Relaxed structures from a DFT study of HF adsorbed on bare Pt(111)

They can include metastable forms and reference structures, such as a clean host or a free molecule. Learned potentials proposed many of the starting structures, and made any amorphous part.

A slab (FHPt64), relaxed in r2SCAN+rVV10 with the first 32 atoms held:
66
Lattice="11.1024 0 0 -5.5512 9.615 0 0 0 24" pbc="T T F"
Pt 0 1.603 5
Pt 2.776 1.603 5
Pt 5.551 1.603 5
Pt 8.327 1.603 5
Pt -1.388 4.006 5
Pt 1.388 4.006 5
Pt 4.163 4.006 5
Pt 6.939 4.006 5
Pt -2.776 6.41 5
Pt 0 6.41 5
Pt 2.776 6.41 5
Pt 5.551 6.41 5
Pt -4.163 8.814 5
Pt -1.388 8.814 5
Pt 1.388 8.814 5
Pt 4.163 8.814 5
Pt 1.388 0.801 7.266
Pt 4.163 0.801 7.266
Pt 6.939 0.801 7.266
Pt 9.715 0.801 7.266
Pt 0 3.205 7.266
Pt 2.776 3.205 7.266
Pt 5.551 3.205 7.266
Pt 8.327 3.205 7.266
Pt -1.388 5.609 7.266
Pt 1.388 5.609 7.266
Pt 4.163 5.609 7.266
Pt 6.939 5.609 7.266
Pt -2.776 8.012 7.266
Pt 0 8.012 7.266
Pt 2.776 8.012 7.266
Pt 5.551 8.012 7.266
Pt 0.003 -0.001 9.509
Pt 2.778 -0.001 9.509
Pt 5.553 -0.001 9.509
Pt 8.33 0 9.508
Pt -1.385 2.404 9.508
Pt 1.39 2.403 9.508
Pt 4.166 2.403 9.509
Pt 6.941 2.404 9.509
Pt -2.774 4.808 9.512
Pt 0.002 4.807 9.509
Pt 2.778 4.807 9.509
Pt 5.554 4.807 9.509
Pt -4.161 7.211 9.508
Pt -1.387 7.21 9.511
Pt 1.39 7.211 9.508
Pt 4.167 7.211 9.509
Pt 0.006 1.602 11.788
Pt 2.781 1.601 11.788
Pt 5.557 1.602 11.789
Pt 8.333 1.601 11.789
Pt -1.385 4.002 11.791
Pt 1.395 4.003 11.787
Pt 4.171 4.005 11.789
Pt 6.944 4.005 11.792
Pt -2.773 6.407 11.797
Pt 0.013 6.412 11.785
Pt 2.785 6.409 11.788
Pt 5.559 6.409 11.789
Pt -4.157 8.81 11.788
Pt -1.383 8.814 11.79
Pt 1.395 8.816 11.788
Pt 4.17 8.813 11.789
H -1.451 5.956 13.996
F -0.8 6.095 14.651

A slab (FHPt64), relaxed in r2SCAN+rVV10 with the first 32 atoms held:
66
Lattice="11.1024 0 0 -5.5512 9.615 0 0 0 24" pbc="T T F"
Pt 0 1.603 5
Pt 2.776 1.603 5
Pt 5.551 1.603 5
Pt 8.327 1.603 5
Pt -1.388 4.006 5
Pt 1.388 4.006 5
Pt 4.163 4.006 5
Pt 6.939 4.006 5
Pt -2.776 6.41 5
Pt 0 6.41 5
Pt 2.776 6.41 5
Pt 5.551 6.41 5
Pt -4.163 8.814 5
Pt -1.388 8.814 5
Pt 1.388 8.814 5
Pt 4.163 8.814 5
Pt 1.388 0.801 7.266
Pt 4.163 0.801 7.266
Pt 6.939 0.801 7.266
Pt 9.715 0.801 7.266
Pt 0 3.205 7.266
Pt 2.776 3.205 7.266
Pt 5.551 3.205 7.266
Pt 8.327 3.205 7.266
Pt -1.388 5.609 7.266
Pt 1.388 5.609 7.266
Pt 4.163 5.609 7.266
Pt 6.939 5.609 7.266
Pt -2.776 8.012 7.266
Pt 0 8.012 7.266
Pt 2.776 8.012 7.266
Pt 5.551 8.012 7.266
Pt 0.003 0.001 9.509
Pt 2.777 0 9.508
Pt 5.553 0.001 9.509
Pt 8.329 0.001 9.508
Pt -1.386 2.405 9.508
Pt 1.389 2.404 9.508
Pt 4.165 2.404 9.509
Pt 6.941 2.405 9.509
Pt -2.774 4.809 9.512
Pt 0.001 4.808 9.509
Pt 2.778 4.808 9.509
Pt 5.554 4.808 9.509
Pt -4.162 7.212 9.508
Pt -1.387 7.211 9.511
Pt 1.39 7.212 9.508
Pt 4.166 7.212 9.509
Pt 0.003 1.605 11.788
Pt 2.779 1.603 11.788
Pt 5.555 1.605 11.789
Pt 8.331 1.604 11.789
Pt -1.387 4.005 11.792
Pt 1.393 4.006 11.788
Pt 4.168 4.007 11.789
Pt 6.942 4.007 11.793
Pt -2.775 6.409 11.796
Pt 0.011 6.415 11.786
Pt 2.783 6.411 11.788
Pt 5.557 6.412 11.789
Pt -4.159 8.813 11.788
Pt -1.384 8.817 11.789
Pt 1.393 8.818 11.788
Pt 4.168 8.816 11.788
H -1.437 5.741 13.981
F -0.859 5.943 14.687

A slab (FHPt64), relaxed in r2SCAN+rVV10 with the first 32 atoms held:
66
Lattice="11.1024 0 0 -5.5512 9.615 0 0 0 24" pbc="T T F"
Pt 0 1.603 5
Pt 2.776 1.603 5
Pt 5.551 1.603 5
Pt 8.327 1.603 5
Pt -1.388 4.006 5
Pt 1.388 4.006 5
Pt 4.163 4.006 5
Pt 6.939 4.006 5
Pt -2.776 6.41 5
Pt 0 6.41 5
Pt 2.776 6.41 5
Pt 5.551 6.41 5
Pt -4.163 8.814 5
Pt -1.388 8.814 5
Pt 1.388 8.814 5
Pt 4.163 8.814 5
Pt 1.388 0.801 7.266
Pt 4.163 0.801 7.266
Pt 6.939 0.801 7.266
Pt 9.715 0.801 7.266
Pt 0 3.205 7.266
Pt 2.776 3.205 7.266
Pt 5.551 3.205 7.266
Pt 8.327 3.205 7.266
Pt -1.388 5.609 7.266
Pt 1.388 5.609 7.266
Pt 4.163 5.609 7.266
Pt 6.939 5.609 7.266
Pt -2.776 8.012 7.266
Pt 0 8.012 7.266
Pt 2.776 8.012 7.266
Pt 5.551 8.012 7.266
Pt 2.774 0.001 9.508
Pt 5.55 0.001 9.509
Pt 8.325 0.001 9.509
Pt 11.1 0.001 9.509
Pt -1.389 2.405 9.51
Pt 1.386 2.405 9.509
Pt 4.162 2.405 9.509
Pt 6.938 2.405 9.508
Pt -2.776 4.808 9.509
Pt -0.002 4.808 9.508
Pt 2.774 4.809 9.509
Pt 5.55 4.808 9.509
Pt -4.163 7.212 9.51
Pt -1.387 7.211 9.512
Pt 1.386 7.212 9.51
Pt 4.161 7.212 9.51
Pt -0.003 1.605 11.789
Pt 2.772 1.608 11.788
Pt 5.55 1.608 11.788
Pt 8.324 1.604 11.789
Pt -1.389 4.009 11.79
Pt 1.383 4.01 11.79
Pt 4.16 4.01 11.789
Pt 6.937 4.008 11.789
Pt -2.779 6.411 11.791
Pt 0 6.409 11.798
Pt 2.772 6.412 11.791
Pt 5.548 6.412 11.788
Pt -4.167 8.816 11.788
Pt -1.393 8.822 11.786
Pt 1.386 8.814 11.791
Pt 4.16 8.816 11.79
H -0.795 7.355 13.967
F -1.131 7.843 14.691

A slab (FHPt64), relaxed in r2SCAN+rVV10 with the first 32 atoms held:
66
Lattice="11.1024 0 0 -5.5512 9.615 0 0 0 24" pbc="T T F"
Pt 0 1.603 5
Pt 2.776 1.603 5
Pt 5.551 1.603 5
Pt 8.327 1.603 5
Pt -1.388 4.006 5
Pt 1.388 4.006 5
Pt 4.163 4.006 5
Pt 6.939 4.006 5
Pt -2.776 6.41 5
Pt 0 6.41 5
Pt 2.776 6.41 5
Pt 5.551 6.41 5
Pt -4.163 8.814 5
Pt -1.388 8.814 5
Pt 1.388 8.814 5
Pt 4.163 8.814 5
Pt 1.388 0.801 7.266
Pt 4.163 0.801 7.266
Pt 6.939 0.801 7.266
Pt 9.715 0.801 7.266
Pt 0 3.205 7.266
Pt 2.776 3.205 7.266
Pt 5.551 3.205 7.266
Pt 8.327 3.205 7.266
Pt -1.388 5.609 7.266
Pt 1.388 5.609 7.266
Pt 4.163 5.609 7.266
Pt 6.939 5.609 7.266
Pt -2.776 8.012 7.266
Pt 0 8.012 7.266
Pt 2.776 8.012 7.266
Pt 5.551 8.012 7.266
Pt -0.001 0.001 9.509
Pt 2.776 0.001 9.508
Pt 5.551 0 9.51
Pt 8.326 0.001 9.508
Pt -1.388 2.405 9.509
Pt 1.388 2.405 9.509
Pt 4.163 2.405 9.509
Pt 6.938 2.405 9.509
Pt -2.776 4.809 9.509
Pt 0 4.809 9.508
Pt 2.775 4.809 9.509
Pt 5.551 4.809 9.509
Pt -4.163 7.212 9.51
Pt -1.387 7.212 9.511
Pt 1.387 7.212 9.512
Pt 4.163 7.212 9.51
Pt -0.001 1.606 11.788
Pt 2.774 1.606 11.788
Pt 5.551 1.606 11.79
Pt 8.326 1.605 11.788
Pt -1.388 4.01 11.788
Pt 1.387 4.01 11.788
Pt 4.163 4.009 11.789
Pt 6.939 4.009 11.788
Pt -2.777 6.412 11.79
Pt 0 6.411 11.795
Pt 2.776 6.412 11.792
Pt 5.55 6.413 11.789
Pt -4.165 8.817 11.789
Pt -1.393 8.819 11.79
Pt 1.39 8.817 11.793
Pt 4.163 8.817 11.789
H 0.043 7.992 13.919
F -0.154 8.16 14.818

A slab (FHPt64), relaxed in rev-vdW-DF2 with the first 32 atoms held:
66
Lattice="11.1835 0 0 -5.5917 9.6852 0 0 0 24.1752" pbc="T T F"
Pt 0 1.615 5.037
Pt 2.796 1.615 5.037
Pt 5.591 1.615 5.037
Pt 8.388 1.615 5.037
Pt -1.398 4.035 5.037
Pt 1.398 4.035 5.037
Pt 4.193 4.035 5.037
Pt 6.99 4.035 5.037
Pt -2.796 6.457 5.037
Pt 0 6.457 5.037
Pt 2.796 6.457 5.037
Pt 5.592 6.457 5.037
Pt -4.193 8.878 5.037
Pt -1.398 8.878 5.037
Pt 1.398 8.878 5.037
Pt 4.193 8.878 5.037
Pt 1.398 0.807 7.319
Pt 4.193 0.807 7.319
Pt 6.99 0.807 7.319
Pt 9.786 0.807 7.319
Pt 0 3.228 7.319
Pt 2.796 3.228 7.319
Pt 5.592 3.228 7.319
Pt 8.388 3.228 7.319
Pt -1.398 5.65 7.319
Pt 1.398 5.65 7.319
Pt 4.193 5.65 7.319
Pt 6.99 5.65 7.319
Pt -2.796 8.07 7.319
Pt 0 8.07 7.319
Pt 2.796 8.07 7.319
Pt 5.592 8.07 7.319
Pt 0 0 9.578
Pt 2.796 -0.001 9.578
Pt 5.592 -0.001 9.578
Pt 8.388 0 9.578
Pt -1.398 2.421 9.577
Pt 1.398 2.421 9.578
Pt 4.194 2.421 9.578
Pt 6.99 2.421 9.578
Pt -2.796 4.843 9.579
Pt 0 4.843 9.579
Pt 2.796 4.842 9.578
Pt 5.592 4.842 9.578
Pt -4.193 7.263 9.578
Pt -1.398 7.263 9.579
Pt 1.398 7.263 9.577
Pt 4.194 7.263 9.578
Pt 0 1.614 11.871
Pt 2.796 1.614 11.871
Pt 5.592 1.614 11.871
Pt 8.388 1.614 11.871
Pt -1.398 4.033 11.874
Pt 1.399 4.034 11.873
Pt 4.194 4.035 11.872
Pt 6.989 4.035 11.873
Pt -2.797 6.457 11.875
Pt 0.002 6.457 11.874
Pt 2.796 6.456 11.871
Pt 5.592 6.456 11.871
Pt -4.194 8.877 11.871
Pt -1.398 8.879 11.873
Pt 1.398 8.877 11.871
Pt 4.194 8.878 11.871
H -1.383 5.627 14.073
F -1.38 5.624 15.018

A slab (FHPt64), relaxed in vdW-DF2 with the first 32 atoms held:
66
Lattice="11.6431 0 0 -5.8215 10.0832 0 0 0 25.1688" pbc="T T F"
Pt 0 1.681 5.244
Pt 2.911 1.681 5.244
Pt 5.821 1.681 5.244
Pt 8.732 1.681 5.244
Pt -1.456 4.201 5.244
Pt 1.456 4.201 5.244
Pt 4.366 4.201 5.244
Pt 7.277 4.201 5.244
Pt -2.911 6.722 5.244
Pt 0 6.722 5.244
Pt 2.911 6.722 5.244
Pt 5.821 6.722 5.244
Pt -4.366 9.243 5.244
Pt -1.456 9.243 5.244
Pt 1.456 9.243 5.244
Pt 4.366 9.243 5.244
Pt 1.456 0.84 7.62
Pt 4.366 0.84 7.62
Pt 7.277 0.84 7.62
Pt 10.188 0.84 7.62
Pt 0 3.361 7.62
Pt 2.911 3.361 7.62
Pt 5.821 3.361 7.62
Pt 8.732 3.361 7.62
Pt -1.456 5.882 7.62
Pt 1.456 5.882 7.62
Pt 4.366 5.882 7.62
Pt 7.277 5.882 7.62
Pt -2.911 8.402 7.62
Pt 0 8.402 7.62
Pt 2.911 8.402 7.62
Pt 5.821 8.402 7.62
Pt -1.45 2.519 9.971
Pt 1.461 2.519 9.97
Pt 4.372 2.519 9.971
Pt 7.282 2.52 9.971
Pt -2.906 5.041 9.972
Pt 0.005 5.04 9.97
Pt 2.916 5.04 9.971
Pt 5.828 5.04 9.971
Pt -4.362 7.561 9.969
Pt -1.452 7.559 9.974
Pt 1.461 7.561 9.97
Pt 4.373 7.56 9.972
Pt -5.815 10.081 9.972
Pt -2.906 10.081 9.971
Pt 0.005 10.081 9.971
Pt 2.916 10.081 9.971
Pt 0.013 1.676 12.369
Pt 2.923 1.675 12.368
Pt 5.835 1.677 12.369
Pt 8.745 1.676 12.369
Pt -1.444 4.196 12.369
Pt 1.469 4.196 12.368
Pt 4.381 4.198 12.368
Pt 7.292 4.199 12.371
Pt -2.897 6.716 12.383
Pt 0.017 6.718 12.367
Pt 2.925 6.717 12.368
Pt 5.84 6.718 12.37
Pt -4.351 9.234 12.37
Pt -1.442 9.239 12.37
Pt 1.469 9.239 12.369
Pt 4.38 9.238 12.369
H -1.977 6.702 14.779
F -1.61 6.7 15.648
